Relaxed structures: Pm-3m CsAu(100) on Pm-3m BaSnO3(100)

2 cells of CsAu(100) on 2 of BaSnO3(100), with [01-1] along [011]; the film is strained by −2.1% and −2.1% in the plane and +2.1% along its normal. The learned potential PET-MAD placed the film on the substrate, for up to three pairs of terminations. DFT then relaxed up to 6 Å on each side of the interface, with the rest of the substrate held and the rest of the film rigid, and the same atoms of each slab alone.

The interface (12 Au, 10 Ba, 12 Cs, 30 O and 10 Sn atoms), relaxed in r2SCAN+rVV10:
74
Lattice="4.1233 4.1233 0 -4.1233 4.1233 0 0 0 60.48" pbc="T T F"
O 2.059 2.06 7.098
O 2.059 6.183 7.098
Ba -4.122 4.122 7.222
Ba 0.001 4.122 7.222
Sn -2.063 6.183 9.137
Sn 2.061 6.183 9.137
O 0 2.06 9.158
O -2.061 4.122 9.159
O 2.062 4.122 9.159
O 0 6.183 9.158
O -2.063 2.062 11.208
O 2.061 2.062 11.208
Ba -0.003 4.12 11.237
Ba 4.121 4.12 11.237
Sn -2.062 2.062 13.271
O 0 2.062 13.271
Sn 2.062 2.062 13.271
O -2.062 4.123 13.271
O 2.062 4.123 13.271
O 0 6.185 13.271
Ba 0 0 15.333
O -2.062 2.062 15.333
O 2.062 2.062 15.333
Ba 0 4.123 15.333
Sn -2.062 2.062 17.394
O 0 2.062 17.394
Sn 2.062 2.062 17.394
O -2.062 4.123 17.394
O 2.062 4.123 17.394
O 0 6.185 17.394
Ba 0 0 19.456
O -2.062 2.062 19.456
O 2.062 2.062 19.456
Ba 0 4.123 19.456
Sn -2.062 2.062 21.513
O 0 2.061 21.53
Sn 2.062 2.062 21.513
O -2.062 4.123 21.53
O 2.062 4.124 21.531
O 0 6.187 21.53
Ba 0 0.001 23.632
O -2.061 2.063 23.58
O 2.062 2.062 23.581
Ba 0 4.124 23.606
Sn -2.062 2.063 25.606
Sn 2.062 2.063 25.606
O 0 2.088 25.669
O -2.038 4.125 25.669
O 2.037 4.124 25.668
O 0 6.161 25.668
Cs -0.002 4.125 28.08
Au -2.052 2.052 30.008
Au 2.076 2.083 30.009
Cs -4.105 4.13 31.992
Cs 0.007 4.131 32.137
Au -2.05 2.07 34.231
Au -2.05 6.193 34.231
Cs -4.112 4.131 36.381
Cs 0.011 4.131 36.381
Au -2.05 2.07 38.53
Au -2.05 6.193 38.53
Cs -4.112 4.131 40.68
Cs 0.011 4.131 40.68
Au -2.05 2.07 42.83
Au -2.05 6.193 42.83
Cs -4.112 4.131 44.98
Cs 0.011 4.131 44.98
Au -2.05 2.07 47.13
Au -2.05 6.193 47.13
Cs -4.106 4.128 49.188
Cs 0.01 4.13 49.324
Au -2.043 2.058 51.347
Au 2.073 2.086 51.348
Cs -4.09 4.121 53.25

The strained slab of Pm-3m CsAu(100) alone (12 Au and 12 Cs atoms), relaxed in r2SCAN+rVV10:
24
Lattice="4.1233 4.1233 0 -4.1233 4.1233 0 0 0 38.4" pbc="T T F"
Cs 0.021 4.125 6.688
Au -2.061 2.085 8.499
Au -2.042 6.191 8.499
Cs 0.007 0.017 10.527
Cs 0.01 4.137 10.706
Au -2.055 2.078 12.74
Au 2.069 2.078 12.74
Cs 0.007 0.016 14.889
Cs 0.007 4.139 14.889
Au -2.055 2.078 17.039
Au 2.069 2.078 17.039
Cs 0.007 0.016 19.189
Cs 0.007 4.139 19.189
Au -2.055 2.078 21.339
Au 2.069 2.078 21.339
Cs 0.007 0.016 23.488
Cs 0.007 4.139 23.488
Au -2.055 2.078 25.638
Au 2.069 2.078 25.638
Cs 0.013 0.013 27.696
Cs 0.005 4.138 27.833
Au -2.047 2.066 29.855
Au 2.068 2.094 29.857
Cs -4.095 4.129 31.759

The interface (12 Au, 10 Ba, 12 Cs, 30 O and 10 Sn atoms), relaxed in r2SCAN+rVV10:
74
Lattice="4.1233 4.1233 0 -4.1233 4.1233 0 0 0 60.48" pbc="T T F"
O -0.001 2.059 7.063
Sn 2.06 2.06 7.081
O -2.059 4.122 7.063
O 2.064 4.122 7.063
O -0.001 6.182 7.063
Sn 2.06 6.184 7.081
Ba -0.002 4.12 9.054
O -2.062 6.184 9.108
O 2.062 6.184 9.108
Ba -0.002 8.243 9.054
O 0.001 2.061 11.164
O -2.059 4.122 11.164
O 2.064 4.122 11.164
Sn -2.061 6.183 11.169
O 0.001 6.184 11.164
Sn 2.062 6.183 11.169
Ba 0 0 13.224
O -2.062 2.062 13.224
O 2.062 2.062 13.224
Ba 0 4.123 13.224
Sn -2.062 2.062 15.286
O 0 2.062 15.286
Sn 2.062 2.062 15.286
O -2.062 4.123 15.286
O 2.062 4.123 15.286
O 0 6.185 15.286
Ba 0 0 17.347
O -2.062 2.062 17.347
O 2.062 2.062 17.347
Ba 0 4.123 17.347
Sn -2.062 2.062 19.409
O 0 2.062 19.409
Sn 2.062 2.062 19.409
O -2.062 4.123 19.409
O 2.062 4.123 19.409
O 0 6.185 19.409
Ba -4.123 4.123 21.449
Ba 0.001 4.123 21.449
O -2.061 2.062 21.466
O -2.061 6.185 21.473
Sn -2.059 2.061 23.538
O -0.002 2.061 23.524
O -2.06 4.119 23.526
O 2.063 4.127 23.525
Sn -2.061 6.185 23.548
O 0.005 6.185 23.526
Ba -4.117 4.117 25.471
Ba 0.003 4.126 25.471
O -2.061 2.061 25.583
O 2.062 2.062 25.572
Cs -1.974 2.036 28.419
Au 0.017 4.167 30.081
Au 0.048 8.182 30.083
Cs -2.051 6.181 32.093
Cs -2.02 2.047 32.307
Au -4.093 4.112 34.341
Au 0.031 4.112 34.341
Cs -2.031 2.05 36.491
Cs -2.031 6.173 36.491
Au -4.093 4.112 38.641
Au 0.031 4.112 38.641
Cs -2.031 2.05 40.79
Cs -2.031 6.173 40.79
Au -4.093 4.112 42.94
Au 0.031 4.112 42.94
Cs -2.031 2.05 45.09
Cs -2.031 6.173 45.09
Au -4.093 4.112 47.24
Au 0.031 4.112 47.24
Cs -2.025 6.17 49.298
Cs -2.033 2.048 49.434
Au -4.093 4.128 51.458
Au 0.038 4.1 51.457
Cs -2.009 6.163 53.36

The interface (12 Au, 10 Ba, 12 Cs, 30 O and 10 Sn atoms), relaxed in r2SCAN+rVV10:
74
Lattice="4.1233 4.1233 0 -4.1233 4.1233 0 0 0 60.48" pbc="T T F"
O -0.001 2.059 7.215
Sn 2.06 2.06 7.233
O -2.059 4.122 7.215
O 2.064 4.122 7.215
O -0.001 6.182 7.215
Sn 2.06 6.184 7.233
Ba -0.002 4.12 9.206
Ba -0.002 8.243 9.206
O -2.062 6.184 9.259
O 2.062 6.184 9.259
O 0.001 2.061 11.315
O -2.059 4.122 11.316
O 2.064 4.122 11.316
Sn -2.061 6.183 11.321
O 0.001 6.184 11.315
Sn 2.062 6.183 11.321
Ba 0 0 13.376
O -2.062 2.062 13.376
O 2.062 2.062 13.376
Ba 0 4.123 13.376
Sn -2.062 2.062 15.437
O 0 2.062 15.437
Sn 2.062 2.062 15.437
O -2.062 4.123 15.437
O 2.062 4.123 15.437
O 0 6.185 15.437
Ba 0 0 17.499
O -2.062 2.062 17.499
O 2.062 2.062 17.499
Ba 0 4.123 17.499
Sn -2.062 2.062 19.561
O 0 2.062 19.561
Sn 2.062 2.062 19.561
O -2.062 4.123 19.561
O 2.062 4.123 19.561
O 0 6.185 19.561
Ba 0.001 0.002 21.602
O -2.04 2.063 21.614
O 2.041 2.061 21.62
Ba 0.001 4.122 21.602
O 0.002 6.192 23.618
Sn -2.063 2.062 23.682
O 0.002 2.056 23.708
O -2.047 4.124 23.668
O 2.063 4.124 23.665
Sn -2.053 6.186 23.7
Ba -4.107 4.116 25.616
Ba 0.017 4.133 25.615
O -2.009 6.187 25.74
O 1.976 6.183 25.716
Au -1.196 2.088 28.179
Cs 1.033 4.099 30.142
Cs -3.077 4.231 30.137
Au -0.968 6.233 32.221
Au -1.057 2.1 32.306
Cs -3.076 4.167 34.412
Cs 1.047 4.167 34.412
Au -1.014 2.105 36.561
Au -1.014 6.229 36.561
Cs -3.076 4.167 38.711
Cs 1.047 4.167 38.711
Au -1.014 2.105 40.861
Au -1.014 6.229 40.861
Cs -3.076 4.167 43.011
Cs 1.047 4.167 43.011
Au -1.014 2.105 45.161
Au -1.014 6.229 45.161
Cs -3.076 4.167 47.31
Cs 1.047 4.167 47.31
Au -1.018 6.23 49.381
Au -1.023 2.106 49.471
Cs -3.069 4.175 51.592
Cs 1.045 4.163 51.583
Au -1.013 6.238 53.368

The strained slab of Pm-3m CsAu(100) alone (12 Au and 12 Cs atoms), relaxed in r2SCAN+rVV10:
24
Lattice="4.1233 4.1233 0 -4.1233 4.1233 0 0 0 38.4" pbc="T T F"
Au -0.979 2.107 6.696
Cs -3.025 4.176 8.489
Cs 1.085 4.177 8.485
Au -0.974 6.245 10.588
Au -0.981 2.114 10.697
Cs -3.039 4.176 12.748
Cs 1.084 4.176 12.748
Au -0.978 2.114 14.897
Au -0.978 6.237 14.897
Cs -3.039 4.176 17.047
Cs 1.084 4.176 17.047
Au -0.978 2.114 19.197
Au -0.978 6.237 19.197
Cs -3.039 4.176 21.347
Cs 1.084 4.176 21.347
Au -0.978 2.114 23.497
Au -0.978 6.237 23.497
Cs -3.039 4.176 25.646
Cs 1.084 4.176 25.646
Au -0.981 6.239 27.717
Au -0.986 2.115 27.808
Cs -3.032 4.184 29.928
Cs 1.082 4.171 29.919
Au -0.977 6.247 31.704
